Relaxed structures from a DFT study of interstitial C in SiC (F-43m)

They can include metastable forms and reference structures, such as a clean host or a free molecule. Learned potentials proposed many of the starting structures, and made any amorphous part.

A periodic cell (C257Si256, net moment 2 μB), relaxed in r2SCAN:
513
Lattice="0 17.4268 0 -17.4268 0 0 0 0 17.4268" pbc="T T T"
Si -15.257 2.177 0.004
Si -10.894 2.177 0.003
Si -6.53 2.177 0.004
Si -2.173 2.177 0.003
Si -13.076 4.36 0.004
Si -8.712 4.359 0.003
Si -4.349 4.359 0.004
Si -0.007 4.359 0.003
Si -15.256 6.541 0.004
Si -10.895 6.541 0.004
Si -6.53 6.541 0.004
Si -2.177 6.539 -0.001
Si -13.076 8.721 0.004
Si -8.712 8.722 0.004
Si -4.354 8.718 -0.001
Si -0.002 8.717 0
Si -15.252 10.894 0
Si -10.894 10.898 0.003
Si -6.532 10.894 -0.001
Si -2.178 10.893 -0.001
Si -13.074 13.069 -0.001
Si -8.712 13.065 0.003
Si -4.354 13.069 0
Si -0.002 13.07 -0.001
Si -15.253 15.245 -0.001
Si -10.894 15.241 0.004
Si -6.53 15.242 0.004
Si -2.177 15.246 0
Si -13.076 17.422 0.004
Si -8.712 17.422 0.004
Si -4.35 17.422 0.004
Si -0.002 17.424 -0.001
C -16.345 1.086 1.089
C -11.985 1.086 1.089
C -7.622 1.086 1.089
C -3.262 1.086 1.089
C -14.166 3.268 1.089
C -9.803 3.268 1.089
C -5.441 3.268 1.089
C -1.09 3.268 1.089
C -11.985 5.45 1.089
C -7.622 5.45 1.089
C -16.344 5.45 1.089
C -3.262 5.45 1.089
C -14.166 7.631 1.089
C -9.803 7.631 1.089
C -5.441 7.631 1.089
C -1.09 7.628 1.089
C -16.341 9.806 1.089
C -11.985 9.809 1.089
C -7.621 9.809 1.089
C -3.266 9.806 1.089
C -14.163 11.981 1.089
C -9.803 11.981 1.089
C -5.443 11.981 1.089
C -1.09 11.981 1.089
C -16.341 14.157 1.089
C -11.985 14.154 1.089
C -7.621 14.154 1.089
C -3.266 14.157 1.089
C -14.166 16.332 1.089
C -9.803 16.332 1.089
C -5.441 16.332 1.089
C -1.09 16.335 1.089
Si -13.076 2.177 2.174
Si -8.712 2.177 2.175
Si -4.349 2.177 2.174
Si -0.007 2.177 2.175
Si -15.257 4.359 2.174
Si -10.894 4.359 2.175
Si -6.53 4.36 2.174
Si -2.173 4.359 2.175
Si -13.076 6.541 2.174
Si -8.712 6.541 2.174
Si -4.35 6.541 2.174
Si -0.002 6.539 2.179
Si -15.253 8.718 2.179
Si -10.894 8.722 2.174
Si -6.53 8.721 2.174
Si -2.177 8.717 2.178
Si -13.074 10.894 2.179
Si -8.712 10.898 2.175
Si -4.354 10.894 2.178
Si -0.002 10.893 2.179
Si -15.252 13.069 2.178
Si -10.894 13.065 2.175
Si -6.532 13.069 2.179
Si -2.178 13.07 2.179
Si -13.076 15.242 2.174
Si -8.712 15.241 2.174
Si -4.354 15.245 2.179
Si -0.002 15.246 2.178
Si -15.256 17.422 2.174
Si -10.895 17.422 2.174
Si -6.53 17.422 2.174
Si -2.177 17.424 2.179
C -14.169 1.085 3.258
C -9.803 1.085 3.26
C -5.438 1.085 3.258
C -1.091 1.086 3.267
C -16.35 3.269 3.257
C -11.986 3.268 3.26
C -7.62 3.268 3.26
C -3.256 3.267 3.257
C -1.089 5.45 3.267
C -14.168 5.452 3.258
C -9.803 5.451 3.26
C -5.437 5.451 3.258
C -16.341 7.628 3.268
C -11.987 7.633 3.258
C -7.621 7.634 3.258
C -3.264 7.629 3.267
C -14.163 9.806 3.268
C -9.804 9.815 3.257
C -5.443 9.807 3.267
C -1.089 9.805 3.268
C -16.34 11.981 3.268
C -11.985 11.981 3.267
C -7.622 11.982 3.267
C -3.266 11.982 3.268
C -9.803 14.148 3.257
C -14.164 14.156 3.267
C -5.443 14.157 3.267
C -1.09 14.158 3.268
C -16.342 16.334 3.267
C -11.986 16.329 3.258
C -7.62 16.33 3.258
C -3.266 16.335 3.267
Si -15.267 2.176 4.337
Si -10.897 2.174 4.345
Si -6.525 2.175 4.34
Si -13.082 4.361 4.34
Si -8.709 4.362 4.345
Si -4.339 4.36 4.337
Si -10.896 6.547 4.34
Si -6.526 6.545 4.34
Si -8.712 8.732 4.337
Si -10.895 15.231 4.337
Si -13.08 17.418 4.34
Si -8.711 17.416 4.34
Si -2.177 2.178 4.354
Si -0.003 4.358 4.354
Si -15.252 6.538 4.354
Si -2.176 6.539 4.355
Si -13.073 8.717 4.354
Si -4.353 8.718 4.354
Si -0.001 8.716 4.358
Si -15.251 10.893 4.358
Si -10.894 10.894 4.354
Si -6.532 10.896 4.355
Si -2.178 10.894 4.358
Si -13.075 13.067 4.355
Si -8.713 13.069 4.354
Si -4.355 13.07 4.358
Si -0.002 13.069 4.358
Si -15.253 15.245 4.354
Si -6.533 15.246 4.354
Si -2.178 15.247 4.358
Si -4.354 17.425 4.354
Si -0.004 17.423 4.355
C -16.343 1.087 5.441
C -11.994 1.077 5.421
C -7.614 1.079 5.42
C -3.266 1.087 5.444
C -14.19 3.27 5.41
C -9.803 3.268 5.432
C -5.417 3.266 5.41
C -1.09 3.268 5.445
C -16.34 5.449 5.444
C -3.263 5.449 5.441
C -11.992 5.457 5.42
C -7.612 5.459 5.421
C -14.162 7.627 5.444
C -5.442 7.629 5.44
C -1.089 7.627 5.447
C -9.805 7.655 5.41
C -16.339 9.804 5.447
C -11.984 9.805 5.444
C -7.622 9.808 5.441
C -3.266 9.805 5.447
C -14.162 11.98 5.447
C -9.803 11.982 5.445
C -5.444 11.982 5.447
C -1.09 11.981 5.448
C -16.34 14.158 5.447
C -11.984 14.155 5.441
C -7.622 14.158 5.444
C -3.267 14.159 5.447
C -14.165 16.333 5.44
C -9.801 16.308 5.41
C -5.445 16.336 5.444
C -1.091 16.336 5.447
Si -6.535 0 6.53
Si -2.179 -0.001 6.535
Si -13.117 2.172 6.478
Si -8.702 2.167 6.497
Si -4.355 2.179 6.529
Si -0.001 2.178 6.533
Si -15.251 4.357 6.529
Si -10.905 4.369 6.497
Si -6.489 4.364 6.478
Si -2.178 4.358 6.533
Si -13.071 6.536 6.53
Si -4.351 6.541 6.529
Si -0.001 6.537 6.535
Si -8.707 6.582 6.478
Si -15.249 8.714 6.535
Si -10.893 8.716 6.529
Si -6.53 8.72 6.529
Si -2.177 8.716 6.535
Si -13.072 10.893 6.535
Si -8.713 10.893 6.533
Si -4.355 10.894 6.535
Si -0.001 10.893 6.536
Si -15.251 13.069 6.535
Si -10.893 13.07 6.533
Si -6.534 13.071 6.535
Si -2.179 13.07 6.536
Si -13.076 15.243 6.529
Si -8.714 15.247 6.529
Si -4.357 15.249 6.535
Si -0.002 15.247 6.535
Si -15.255 17.422 6.529
Si -10.899 17.381 6.478
C -9.802 1.016 7.529
C -12.055 3.269 7.529
C -7.552 3.267 7.529
C -9.804 5.519 7.529
C -14.166 1.087 7.613
C -5.451 1.091 7.624
C -1.09 1.09 7.624
C -16.337 3.268 7.622
C -3.269 3.268 7.622
C -14.155 5.445 7.624
C -5.44 5.449 7.613
C -1.09 5.446 7.624
C -16.337 7.624 7.625
C -11.98 7.62 7.624
C -7.622 7.631 7.613
C -3.266 7.627 7.623
C -14.159 9.802 7.625
C -9.803 9.802 7.622
C -5.445 9.805 7.623
C -1.089 9.803 7.626
C -16.339 11.981 7.626
C -11.981 11.981 7.624
C -7.625 11.982 7.624
C -3.268 11.982 7.626
C -14.162 14.158 7.623
C -9.803 14.161 7.622
C -5.447 14.161 7.625
C -1.091 14.159 7.626
C -16.34 16.336 7.623
C -11.985 16.332 7.613
C -7.626 16.343 7.624
C -3.269 16.339 7.625
Si -10.979 2.092 8.49
Si -8.628 4.443 8.49
Si -13.071 0.001 8.706
Si -8.728 0.007 8.708
Si -4.36 0.003 8.712
Si 0 0.001 8.713
Si -15.248 2.178 8.71
Si -6.542 2.193 8.708
Si -2.18 2.179 8.713
Si -13.064 4.343 8.708
Si -4.359 4.358 8.71
Si 0 4.357 8.713
Si -15.246 6.533 8.712
Si -10.878 6.529 8.708
Si -6.536 6.535 8.706
Si -2.179 6.535 8.713
Si -13.068 8.711 8.712
Si -8.713 8.713 8.71
Si -4.358 8.713 8.712
Si 0 8.713 8.714
Si -15.248 10.892 8.714
Si -10.892 10.891 8.713
Si -6.536 10.892 8.713
Si -2.179 10.892 8.714
Si -13.07 13.071 8.713
Si -8.714 13.072 8.713
Si -4.358 13.071 8.714
Si 0 13.071 8.714
Si -15.248 15.25 8.712
Si -2.18 15.25 8.714
Si -10.893 15.25 8.71
Si -6.538 15.252 8.712
C -9.803 3.267 9.115
C -16.337 1.09 9.802
C -11.958 1.113 9.784
C -7.648 1.113 9.82
C -3.27 1.09 9.803
C -14.157 3.268 9.802
C -5.449 3.268 9.802
C -1.09 3.268 9.802
C -16.337 5.446 9.803
C -11.958 5.423 9.82
C -7.649 5.422 9.784
C -3.27 5.446 9.802
C -14.156 7.621 9.804
C -9.803 7.622 9.802
C -5.45 7.621 9.801
C -1.09 7.624 9.802
C -16.337 9.802 9.803
C -11.981 9.801 9.803
C -7.625 9.801 9.802
C -3.269 9.802 9.802
C -14.159 11.981 9.802
C -9.803 11.981 9.802
C -5.447 11.981 9.802
C -1.09 11.981 9.802
C -16.337 14.161 9.802
C -11.981 14.161 9.802
C -7.626 14.162 9.803
C -3.269 14.161 9.803
C -14.156 16.342 9.801
C -9.803 16.341 9.802
C -5.45 16.342 9.804
C -1.09 16.339 9.802
C -9.802 3.269 10.489
Si -15.246 0.003 10.892
Si -10.878 0.007 10.897
Si -6.536 0.001 10.899
Si -2.179 0.001 10.892
Si -13.064 2.193 10.897
Si -4.359 2.178 10.894
Si 0 2.179 10.892
Si -6.542 4.343 10.897
Si -15.248 4.358 10.894
Si -2.18 4.357 10.892
Si -13.071 6.536 10.899
Si -8.728 6.529 10.897
Si -4.36 6.533 10.892
Si 0 6.535 10.892
Si -15.248 8.713 10.893
Si -10.893 8.713 10.894
Si -6.538 8.711 10.893
Si -2.18 8.713 10.891
Si -13.07 10.892 10.892
Si -8.714 10.891 10.892
Si -4.358 10.892 10.891
Si 0 10.892 10.891
Si -15.248 13.071 10.891
Si -10.892 13.072 10.892
Si -6.536 13.071 10.892
Si -2.179 13.071 10.891
Si -4.358 15.25 10.893
Si 0 15.25 10.891
Si -13.068 15.252 10.892
Si -8.713 15.25 10.894
Si -8.628 2.093 11.114
Si -10.979 4.444 11.114
C -14.155 1.091 11.981
C -5.44 1.087 11.992
C -1.09 1.09 11.981
C -16.337 3.268 11.983
C -3.269 3.268 11.983
C -14.166 5.449 11.992
C -5.452 5.445 11.981
C -1.09 5.446 11.981
C -16.34 7.627 11.981
C -11.985 7.631 11.992
C -7.626 7.62 11.981
C -3.269 7.624 11.98
C -14.162 9.805 11.981
C -9.803 9.802 11.983
C -5.447 9.802 11.98
C -1.091 9.803 11.979
C -16.339 11.982 11.979
C -11.981 11.982 11.981
C -7.625 11.981 11.981
C -3.268 11.981 11.979
C -14.159 14.161 11.98
C -9.803 14.161 11.983
C -5.445 14.158 11.981
C -1.089 14.159 11.979
C -16.337 16.339 11.98
C -11.98 16.343 11.981
C -7.622 16.332 11.992
C -3.266 16.336 11.981
C -9.804 1.017 12.075
C -12.054 3.267 12.076
C -7.552 3.269 12.076
C -9.802 5.52 12.076
Si -13.071 0 13.075
Si -0.001 -0.001 13.07
Si -15.251 2.179 13.076
Si -10.904 2.167 13.108
Si -6.489 2.172 13.127
Si -2.178 2.178 13.072
Si -13.117 4.364 13.126
Si -8.702 4.37 13.108
Si -4.355 4.357 13.076
Si -0.001 4.358 13.072
Si -15.255 6.541 13.075
Si -6.535 6.536 13.075
Si -2.179 6.537 13.07
Si -10.899 6.582 13.127
Si -13.076 8.72 13.075
Si -8.714 8.716 13.076
Si -4.357 8.714 13.07
Si -0.002 8.716 13.069
Si -15.251 10.894 13.069
Si -10.893 10.893 13.072
Si -6.534 10.892 13.07
Si -2.179 10.893 13.068
Si -13.072 13.071 13.07
Si -8.713 13.07 13.072
Si -4.355 13.069 13.069
Si -0.001 13.07 13.068
Si -15.249 15.249 13.07
Si -10.892 15.247 13.076
Si -6.53 15.243 13.075
Si -2.177 15.247 13.069
Si -8.707 17.381 13.126
Si -4.351 17.422 13.075
C -16.34 1.087 14.16
C -11.992 1.079 14.184
C -7.612 1.077 14.184
C -3.263 1.087 14.164
C -14.19 3.266 14.195
C -9.803 3.268 14.173
C -5.417 3.27 14.195
C -1.09 3.268 14.16
C -16.343 5.449 14.164
C -3.266 5.449 14.16
C -11.994 5.459 14.184
C -7.614 5.457 14.184
C -14.165 7.629 14.165
C -5.444 7.627 14.161
C -1.091 7.627 14.158
C -9.801 7.655 14.195
C -16.34 9.805 14.158
C -11.984 9.808 14.164
C -7.622 9.805 14.16
C -3.267 9.804 14.157
C -14.162 11.983 14.158
C -9.803 11.981 14.16
C -5.444 11.98 14.158
C -1.09 11.981 14.157
C -16.339 14.159 14.157
C -11.984 14.158 14.16
C -7.622 14.155 14.164
C -3.266 14.158 14.158
C -14.162 16.336 14.161
C -9.805 16.308 14.195
C -5.442 16.333 14.165
C -1.089 16.336 14.158
Si -0.004 6.539 15.249
Si -2.178 8.716 15.247
Si -13.075 10.896 15.249
Si -4.355 10.893 15.247
Si -0.002 10.894 15.247
Si -15.251 13.07 15.247
Si -6.532 13.067 15.249
Si -2.178 13.069 15.247
Si -0.001 15.247 15.247
Si -2.176 17.423 15.249
Si -13.082 2.176 15.265
Si -8.709 2.174 15.26
Si -4.339 2.176 15.267
Si -0.003 2.178 15.25
Si -15.267 4.36 15.267
Si -10.897 4.362 15.26
Si -6.524 4.361 15.265
Si -2.177 4.358 15.25
Si -13.08 6.545 15.265
Si -8.711 6.547 15.265
Si -4.354 6.538 15.25
Si -15.253 8.718 15.25
Si -10.895 8.732 15.267
Si -6.533 8.717 15.25
Si -8.713 10.894 15.25
Si -10.894 13.069 15.25
Si -13.073 15.246 15.25
Si -8.712 15.231 15.267
Si -4.353 15.245 15.25
Si -15.252 17.425 15.25
Si -10.896 17.416 15.265
Si -6.526 17.418 15.265
C -14.168 1.085 16.347
C -9.803 1.085 16.344
C -5.437 1.085 16.347
C -1.089 1.086 16.338
C -16.35 3.267 16.348
C -11.986 3.268 16.344
C -7.62 3.268 16.344
C -3.256 3.269 16.348
C -1.091 5.45 16.338
C -14.169 5.451 16.347
C -9.803 5.451 16.344
C -5.438 5.451 16.347
C -16.342 7.629 16.338
C -11.986 7.634 16.347
C -7.62 7.633 16.347
C -3.266 7.628 16.337
C -14.164 9.807 16.338
C -9.802 9.815 16.348
C -5.443 9.806 16.337
C -1.09 9.805 16.336
C -16.34 11.982 16.336
C -11.985 11.982 16.338
C -7.622 11.981 16.338
C -3.266 11.981 16.336
C -9.804 14.148 16.348
C -14.163 14.157 16.337
C -5.443 14.156 16.338
C -1.089 14.158 16.336
C -16.341 16.335 16.337
C -11.987 16.33 16.347
C -7.621 16.329 16.347
C -3.264 16.334 16.338
